Relaxed point defects in Ga4GeAs2Te (I-42m)

Each is one defect in a periodic cell, named by the atoms that it adds and removes. Nearby atoms may have rearranged, and its site needn't be the most stable one. Unless it was free, the lattice is the bulk crystal's, which may come from another functional.

Ga in place of one Te atom (As12Ga25Ge6Te5, charge -3), relaxed in r2SCAN+rVV10:
48
Lattice="2.8921 -8.6764 -5.8029 2.8921 8.6764 -5.8029 8.6764 -2.8921 5.8029" pbc="T T T"
Ge 5.784 -0.008 -11.569
As 5.825 -2.887 -8.673
As 8.668 -0.036 -8.676
As 5.75 2.882 -8.658
Ga 4.201 -4.178 -7.318
Ga 7.183 -1.409 -7.128
Ga 4.374 1.402 -7.123
Ge 8.651 -2.868 -5.861
Te 5.775 -5.8 -5.814
Ge 2.917 -2.863 -5.759
Ga 5.787 0.007 -5.831
Te 11.557 -0.013 -5.795
Ge 8.652 2.86 -5.754
Ga 4.398 -1.395 -4.484
Ga 7.179 1.387 -4.472
Ga 7.365 -4.197 -4.296
Ga 9.964 -1.621 -4.266
Ga 4.178 4.194 -4.273
Ga 4.212 -7.346 -4.229
Ga 13.126 -4.226 -4.223
As 5.754 -2.884 -2.952
As 8.671 0.032 -2.952
As 5.82 2.885 -2.957
As 8.68 -5.792 -2.907
As 11.581 -2.85 -2.871
As 2.908 -0.034 -2.944
Ga 7.124 -1.335 -1.584
Ga 4.464 1.332 -1.573
Ga 10.251 -10.247 -1.5
Ga 7.081 -7.099 -1.519
Ga 4.511 -4.487 -1.536
Ga 10.291 -4.479 -1.533
Ga 1.335 -1.296 -1.515
Ga 10.248 1.299 -1.533
Ga 7.072 4.465 -1.534
Ge 5.791 -0.013 -0.054
Ge 11.596 -0.014 -0.058
Te 2.901 -2.901 -0.01
Te 8.685 -2.891 -0.014
Te 8.677 2.899 -0.01
Ga 10.281 -7.114 1.521
Ga 7.114 -4.465 1.501
Ga 4.455 -1.296 1.508
Ga 10.278 -1.307 1.513
Ga 7.098 1.313 1.495
As 8.69 -5.777 2.9
As 5.789 -2.886 2.894
As 8.677 0.002 2.897

Ga in place of one Te atom (As12Ga25Ge6Te5, charge +2, atomic moments summing to 0.6 μB), relaxed in r2SCAN+rVV10:
48
Lattice="2.8921 -8.6764 -5.8029 2.8921 8.6764 -5.8029 8.6764 -2.8921 5.8029" pbc="T T T"
As 5.774 -2.892 -8.767
Ga 7.297 -1.504 -7.44
Ga 4.301 1.51 -7.444
Ga 4.251 -4.205 -7.343
Ge 3.016 -2.764 -5.861
Te 5.807 -5.736 -5.8
Ge 8.593 -2.788 -5.781
Ga 5.752 0.027 -5.819
Ge 2.954 2.751 -5.761
Ge 8.567 2.766 -5.821
Te 5.757 5.752 -5.812
Ga 13.121 -4.223 -4.35
Ga 4.238 -7.321 -4.343
Ga 10.031 -1.485 -4.338
Ga 4.233 4.173 -4.288
Ga 7.36 -4.191 -4.236
Ga 4.337 -1.484 -4.202
Ga 7.294 1.485 -4.175
As 2.911 -5.757 -2.966
As 11.555 -2.867 -2.977
As 5.788 -8.641 -2.942
As 8.704 -5.756 -2.892
As 8.671 -0.063 -2.862
As 2.904 -0.003 -2.868
As 5.748 2.87 -2.864
As 11.577 2.861 -2.913
As 8.637 5.78 -2.901
As 5.794 -2.911 -2.843
Ga 10.258 -10.24 -1.552
Ga 10.308 1.248 -1.554
Ga 7.125 -7.1 -1.542
Ga 4.422 -4.491 -1.5
Ga 10.266 -4.4 -1.535
Ga 1.309 -1.345 -1.514
Ga 4.441 1.324 -1.458
Ga 7.067 4.492 -1.533
Ga 7.112 -1.37 -1.438
Te 8.742 -8.616 -0.043
Ge 5.785 0.005 0.025
Te 8.677 2.864 -0.037
Te 8.621 -2.976 0.054
Ga 10.32 -7.018 1.484
Ga 4.446 -1.353 1.491
Ga 7.114 1.332 1.53
Ga 7.014 -4.556 1.578
Ga 10.213 -1.385 1.554
As 8.696 0.016 2.896
Ge 8.677 -2.874 5.779

As in place of one Ge atom (As25Ga48Ge11Te12, charge +1), relaxed in r2SCAN+rVV10:
96
Lattice="-8.6764 -8.6764 -5.8029 8.6764 -8.6764 -5.8029 5.7843 -5.7843 11.6058" pbc="T T T"
Ga 1.351 -16.004 -10.062
As -0.012 -14.463 -8.708
Ga -1.576 -15.774 -7.308
Ga 1.574 -13.136 -7.322
Te 0.002 -17.342 -5.8
Ge 2.898 -14.454 -5.804
Ge -2.903 -14.448 -5.797
Te -5.788 -11.561 -5.79
Te -0.001 -11.572 -5.81
Te 5.793 -11.558 -5.81
Ge -2.878 -8.675 -5.803
Ga 4.204 -18.925 -4.278
Ga 1.576 -15.773 -4.283
Ga -1.564 -13.14 -4.286
Ga 4.218 -13.139 -4.278
Ga -4.196 -9.992 -4.287
Ga 1.569 -10.005 -4.289
Ga 7.325 -10.025 -4.258
Ga -1.558 -7.357 -4.286
Ga 4.198 -7.356 -4.288
As 2.895 -17.346 -2.898
As 0.002 -14.461 -2.898
As 5.787 -14.461 -2.897
As -2.889 -11.57 -2.902
As 2.893 -11.57 -2.903
As 8.694 -11.566 -2.907
As -5.787 -8.691 -2.902
As 0.001 -8.685 -2.901
As 5.786 -8.662 -2.901
As -2.889 -5.791 -2.902
As 2.889 -5.783 -2.898
Ga 1.322 -18.668 -1.526
Ga 4.453 -16.019 -1.512
Ga -4.462 -12.888 -1.524
Ga 1.32 -12.887 -1.52
Ga 7.102 -12.883 -1.519
Ga 4.462 -10.255 -1.519
Ga -1.329 -10.243 -1.516
Ga 10.241 -10.241 -1.5
Ga -4.464 -7.101 -1.517
Ga 1.323 -7.115 -1.522
Ga -1.324 -4.477 -1.512
Ga 4.459 -4.458 -1.527
Te 2.897 -20.246 0.014
Ge 0.005 -17.353 0.003
Ge 5.787 -17.336 -0.002
Te 2.884 -14.454 0.009
Te 8.685 -14.447 0.003
Ge -5.778 -11.573 0.002
Ge 0.001 -11.564 -0.004
Ge 5.788 -11.565 0.003
Te -2.902 -8.684 0.005
Te 2.9 -8.676 -0.005
Ge -0.001 -5.801 -0.002
Ga 4.47 -18.656 1.512
Ga 1.32 -16.034 1.521
Ga 7.107 -16.017 1.516
Ga -1.322 -12.893 1.504
Ga 4.465 -12.889 1.514
Ga 10.251 -12.88 1.523
Ga 1.329 -10.252 1.511
Ga 7.11 -10.246 1.518
Ga -1.327 -7.112 1.517
Ga 4.464 -7.109 1.516
Ga 1.321 -4.484 1.512
As 2.894 -17.351 2.904
As 8.675 -17.349 2.899
As 5.787 -14.451 2.903
As 11.575 -14.477 2.905
As -0.001 -14.445 2.912
As -2.878 -11.573 2.909
As 2.897 -11.567 2.902
As 8.677 -11.567 2.907
As 0.005 -8.679 2.895
As 5.787 -8.677 2.901
As 2.894 -5.789 2.905
Ga 4.222 -15.778 4.28
Ga 9.984 -15.776 4.289
Ga 1.587 -13.135 4.292
Ga 7.346 -13.126 4.29
Ga 13.102 -13.103 4.26
Ga -1.569 -9.981 4.285
Ga 4.216 -9.993 4.282
Ga 7.358 -7.359 4.281
Ga 1.561 -7.349 4.286
Ge 8.663 -14.457 5.803
Te -0.006 -11.573 5.799
Te 5.784 -11.554 5.812
Ge 2.88 -8.685 5.796
Te 5.785 -5.787 5.8
Ga 1.572 -9.999 7.331
Ga 7.363 -9.993 7.322
Ga 4.213 -7.362 7.303
As 5.77 -8.675 8.712
Ga 7.14 -7.139 10.063
As 5.784 -5.784 11.603

Te in place of one As atom (As23Ga48Ge12Te13, charge +1), relaxed in r2SCAN+rVV10:
96
Lattice="-8.6764 -8.6764 -5.8029 8.6764 -8.6764 -5.8029 5.7843 -5.7843 11.6058" pbc="T T T"
Ga 1.473 -16.181 -10.22
Te 0.001 -14.465 -8.706
Ga 1.718 -12.993 -7.192
Ge 2.931 -14.489 -5.771
Te 5.784 -11.566 -5.807
Te -0.009 -11.545 -5.785
Ge -2.889 -8.676 -5.799
Ge 2.886 -8.675 -5.802
Ga 4.211 -18.916 -4.29
Ga 1.566 -15.779 -4.271
Ga -1.555 -13.151 -4.27
Ga 4.237 -13.137 -4.27
Ga -4.184 -10.027 -4.293
Ga 1.576 -9.988 -4.271
Ga 7.36 -10.017 -4.284
Ga -1.561 -7.358 -4.287
Ga 4.189 -7.352 -4.278
As 2.892 -17.353 -2.9
As -0.002 -14.474 -2.888
As 5.801 -14.452 -2.896
As -2.877 -11.584 -2.895
As 2.879 -11.586 -2.905
As 8.682 -11.577 -2.903
As -5.738 -8.716 -2.882
As 0.001 -8.675 -2.892
As 5.746 -8.722 -2.918
As -2.882 -5.785 -2.902
As 2.882 -5.785 -2.898
Ga 4.472 -21.8 -1.532
Ga 4.454 -16.005 -1.535
Ga 1.313 -12.894 -1.515
Ga 7.112 -12.885 -1.51
Ga 4.43 -10.273 -1.512
Ga 10.244 -10.267 -1.52
Ga -1.319 -10.247 -1.514
Ga -4.439 -7.104 -1.523
Ga 1.317 -7.105 -1.511
Ga -1.32 -4.464 -1.515
Ga 4.439 -4.467 -1.518
Ga 6.956 -7.253 -1.389
Ge 5.811 -17.317 -0.038
Te -2.891 -14.459 0.003
Te 2.889 -14.458 0.001
Te 8.679 -14.455 0.01
Ge 0.002 -11.568 0.003
Ge 5.78 -11.571 -0.003
Te -2.886 -8.675 0.003
Te 2.891 -8.674 0.002
Te 8.688 -8.701 0.021
Ge -0.001 -5.784 0.004
Ge 5.747 -5.76 0.037
Te 2.888 -2.889 0.003
Ga 4.32 -18.529 1.385
Ga 1.293 -16.008 1.507
Ga 7.098 -16.009 1.518
Ga -1.324 -12.886 1.512
Ga 4.463 -12.892 1.511
Ga 10.248 -12.885 1.521
Ga 1.328 -10.253 1.516
Ga 7.09 -10.261 1.527
Ga -1.317 -7.104 1.52
Ga 4.439 -7.107 1.541
Ga 1.324 -4.471 1.516
As 2.847 -17.321 2.918
As 8.71 -17.305 2.886
As 5.783 -14.453 2.904
As -0.012 -14.449 2.903
As 11.585 -14.449 2.899
As -2.893 -11.56 2.892
As 2.899 -11.574 2.897
As 8.668 -11.573 2.903
As 0.004 -8.68 2.898
As 5.778 -8.679 2.902
As 2.879 -5.784 2.92
Ga 4.215 -15.765 4.278
Ga 10.023 -15.749 4.292
Ga 1.584 -13.146 4.272
Ga 7.348 -13.135 4.29
Ga -1.569 -10.003 4.265
Ga 4.209 -10 4.283
Ga 9.981 -9.991 4.272
Ga 1.557 -7.354 4.292
Ga 7.339 -7.36 4.289
Ga 4.214 -4.215 4.288
Te 0.03 -11.553 5.786
Te 5.781 -11.57 5.799
Te 11.543 -11.581 5.785
Ge 2.894 -8.671 5.798
Ge 8.669 -8.677 5.802
Ge 2.896 -2.895 5.808
Ga 1.593 -9.992 7.327
Ga 7.352 -10.007 7.309
Ga 4.218 -7.357 7.316
As 5.781 -8.694 8.691
Ga 7.105 -7.13 10.058
Ge 5.763 -5.823 11.57

As in place of one Te atom (As25Ga48Ge12Te11, charge -1), relaxed in r2SCAN+rVV10:
96
Lattice="-8.6764 -8.6764 -5.8029 8.6764 -8.6764 -5.8029 5.7843 -5.7843 11.6058" pbc="T T T"
Ga 1.318 -16.031 -10.062
As -0.011 -14.486 -8.664
Ga -4.192 -13.157 -7.319
Ga 1.581 -13.15 -7.326
Ge 2.859 -20.207 -5.823
As -0.001 -17.349 -5.802
Ge 2.856 -14.495 -5.786
Te -5.771 -11.576 -5.799
Te 0.002 -11.565 -5.803
Te 5.77 -11.578 -5.794
Ge -2.904 -8.675 -5.792
Ge 8.677 -8.681 -5.788
Ga 1.44 -15.91 -4.426
Ga 4.199 -18.933 -4.282
Ga -1.579 -13.154 -4.286
Ga 4.189 -13.169 -4.286
Ga -4.236 -9.984 -4.263
Ga 1.575 -9.99 -4.292
Ga 7.349 -10.004 -4.268
Ga 4.242 -7.366 -4.27
Ga -1.569 -7.35 -4.287
As 2.866 -17.339 -2.937
As 0.011 -14.488 -2.937
As 5.78 -14.467 -2.893
As -2.895 -11.565 -2.907
As 2.893 -11.568 -2.907
As 8.686 -11.54 -2.865
As -5.814 -8.687 -2.862
As 0.002 -8.67 -2.896
As 5.811 -8.668 -2.865
As -2.89 -5.78 -2.9
As 2.902 -5.785 -2.904
Ga 1.323 -18.674 -1.544
Ga 4.436 -16.044 -1.532
Ga -4.485 -12.862 -1.52
Ga 1.313 -12.908 -1.55
Ga 7.096 -12.873 -1.522
Ga 4.477 -10.258 -1.523
Ga -1.33 -10.244 -1.519
Ga -4.479 -7.095 -1.523
Ga 1.325 -7.094 -1.511
Ga -1.328 -4.454 -1.512
Ga 10.113 -10.114 -1.378
Ga 7.233 -7.235 -1.38
Te 2.893 -20.238 0
Ge 5.769 -17.358 0.001
Ge 0.001 -17.345 -0.019
Te 8.676 -14.455 0.001
Te -2.9 -14.448 -0.007
Te 2.903 -14.443 -0.004
Ge 0.004 -11.58 -0.017
Ge 5.817 -11.535 0.019
Te -2.895 -8.675 0
Te 2.9 -8.672 -0.003
Ge 0.002 -5.768 0.011
Ge 5.818 -5.817 -0.02
Ga 7.233 -10.116 1.376
Ga 4.476 -18.696 1.537
Ga 1.33 -16.032 1.505
Ga 7.102 -16.031 1.509
Ga -1.321 -12.889 1.511
Ga 4.487 -12.868 1.516
Ga 10.261 -12.871 1.518
Ga 1.328 -10.254 1.501
Ga -1.325 -7.103 1.514
Ga 4.477 -7.091 1.52
Ga 1.311 -4.438 1.541
As 2.897 -17.353 2.902
As 8.679 -17.35 2.895
As 0.004 -14.461 2.897
As 5.79 -14.456 2.908
As 11.574 -14.461 2.9
As -2.89 -11.571 2.903
As 2.897 -11.568 2.902
As 8.667 -11.54 2.862
As 0.003 -8.681 2.893
As 5.811 -8.684 2.863
As 2.89 -5.779 2.902
Ga -1.565 -15.78 4.292
Ga 4.212 -15.776 4.291
Ga 10 -15.779 4.284
Ga 1.567 -13.133 4.287
Ga 7.375 -13.113 4.266
Ga 13.143 -13.142 4.292
Ga -1.573 -9.993 4.284
Ga 4.24 -9.986 4.259
Ga 1.566 -7.348 4.283
Ga 7.345 -7.346 4.262
Ge 8.686 -14.444 5.802
Te -0.004 -11.567 5.807
Te 5.791 -11.562 5.8
Ge 2.906 -8.676 5.787
Ga 1.581 -9.992 7.31
Ga 7.368 -9.99 7.317
Ga 4.219 -7.353 7.314
As 5.788 -8.674 8.707

Ge in place of one As atom (As23Ga48Ge13Te12, charge -1), relaxed in r2SCAN+rVV10:
96
Lattice="-8.6764 -8.6764 -5.8029 8.6764 -8.6764 -5.8029 5.7843 -5.7843 11.6058" pbc="T T T"
Ga 1.301 -16.002 -10.062
Ge 0.005 -14.464 -8.705
Ga -1.532 -15.761 -7.355
Ga 1.568 -18.902 -7.314
Ga 1.532 -13.16 -7.348
Ga -4.195 -13.141 -7.317
Ge 2.888 -20.236 -5.802
Ge 2.886 -14.431 -5.805
Te -5.781 -11.569 -5.804
Te 0.002 -11.564 -5.791
Te 5.786 -11.558 -5.805
Ge -8.646 -8.676 -5.799
Ge -2.897 -8.682 -5.806
Ge 2.894 -8.68 -5.799
Ga 4.215 -18.924 -4.28
Ga 1.579 -15.779 -4.298
Ga -1.573 -13.156 -4.303
Ga 4.223 -13.144 -4.287
Ga -4.211 -10.002 -4.278
Ga 1.563 -10.001 -4.289
Ga 7.357 -9.977 -4.288
Ga -1.58 -7.36 -4.284
Ga 4.228 -7.363 -4.291
As 2.893 -17.349 -2.901
As -0.002 -14.469 -2.903
As 5.799 -14.45 -2.899
As -2.885 -11.581 -2.906
As 2.884 -11.577 -2.904
As 8.679 -11.554 -2.898
As -5.781 -8.683 -2.914
As 0 -8.673 -2.894
As 5.78 -8.683 -2.883
As -2.902 -5.787 -2.902
As 2.904 -5.786 -2.903
Ga 4.47 -21.815 -1.499
Ga 4.474 -16.026 -1.525
Ga -4.465 -12.881 -1.515
Ga 1.315 -12.895 -1.522
Ga 7.114 -12.878 -1.516
Ga -1.333 -10.244 -1.516
Ga 4.45 -10.249 -1.528
Ga -4.486 -7.104 -1.517
Ga 1.324 -7.096 -1.519
Ga -1.337 -4.462 -1.52
Te 2.887 -20.236 -0.008
Ge 5.753 -17.358 0.007
Te -2.892 -14.457 0.003
Te 2.892 -14.461 -0.001
Te 8.671 -14.46 0.011
Ge -0.004 -11.568 -0.001
Ge 5.778 -11.564 -0.003
Te -2.895 -8.669 0.004
Te 2.89 -8.673 0.005
Te 8.668 -8.679 0.017
Ge -0.001 -5.776 -0.001
Ge 5.791 -5.821 -0.007
Ga 7.104 -16.057 1.517
Ga 1.316 -16.032 1.522
Ga -1.324 -12.883 1.523
Ga 4.469 -12.896 1.515
Ga 10.252 -12.889 1.518
Ga 7.11 -10.251 1.513
Ga 1.318 -10.248 1.519
Ga -1.316 -7.103 1.516
Ga 4.458 -7.095 1.525
Ga 1.317 -4.451 1.52
Ga 4.487 -18.71 1.551
As 2.887 -17.351 2.887
As 8.68 -17.351 2.92
As -0.006 -14.459 2.902
As 5.782 -14.475 2.903
As 11.581 -14.451 2.906
As -2.891 -11.566 2.911
As 2.895 -11.575 2.899
As 8.668 -11.578 2.903
As -0.001 -8.675 2.907
As 5.781 -8.68 2.901
As 2.882 -5.779 2.912
Ga 4.207 -15.797 4.287
Ga 10 -15.773 4.273
Ga 7.35 -13.152 4.285
Ga 1.562 -13.131 4.29
Ga -1.576 -9.988 4.299
Ga 4.21 -9.997 4.285
Ga 9.999 -10.007 4.279
Ga 7.349 -7.356 4.285
Ga 1.56 -7.348 4.292
Te 0.004 -11.57 5.794
Te 5.781 -11.574 5.802
Ge 2.886 -8.678 5.805
Ge 8.678 -8.678 5.798
Ga 1.557 -9.995 7.32
Ga 7.359 -10.006 7.315
Ga 4.209 -7.356 7.319
As 5.78 -8.691 8.694
Ga 7.094 -7.115 10.079
